Relaxed structures: ZrSe2 on PtTeSe

In the stack, the two sheets are strained by up to about 3% to share a cell.

The stack (Pt7Se21Te7Zr7), relaxed in r2SCAN+rVV10:
42
Lattice="10.0924 0 0 5.0462 8.7403 0 0 0 23.2223" pbc="T T F"
Te 2.162 0.418 6.99
Te 8.649 1.663 6.989
Te 5.047 2.914 6.987
Te 11.535 4.162 6.99
Te 7.93 5.411 6.99
Te 4.327 6.658 6.991
Te 10.812 7.909 6.989
Pt 0 -0.001 8.42
Pt 6.488 1.248 8.419
Pt 2.885 2.497 8.419
Pt 9.371 3.744 8.418
Pt 5.768 4.995 8.42
Pt 12.256 6.244 8.419
Pt 8.649 7.493 8.42
Se 4.325 0.834 9.74
Se 10.821 2.08 9.735
Se 7.209 3.324 9.738
Se 3.607 4.583 9.735
Se 10.089 5.825 9.724
Se 6.486 7.073 9.742
Se 12.973 8.329 9.739
Se 6.08 1.003 13.091
Se 9.676 2.252 13.099
Se 3.19 3.494 13.098
Se 6.797 4.752 13.094
Se 10.405 5.998 13.112
Se 14.011 7.242 13.093
Se 7.519 8.495 13.091
Zr 0.311 0.17 14.652
Zr 3.914 1.419 14.656
Zr 7.519 2.666 14.658
Zr 11.125 3.915 14.655
Zr 4.635 5.165 14.654
Zr 8.237 6.412 14.654
Zr 11.844 7.663 14.655
Se 8.24 0.586 16.217
Se 1.751 1.833 16.217
Se 5.357 3.084 16.216
Se 8.96 4.331 16.216
Se 12.567 5.58 16.217
Se 6.078 6.831 16.218
Se 9.681 8.081 16.216
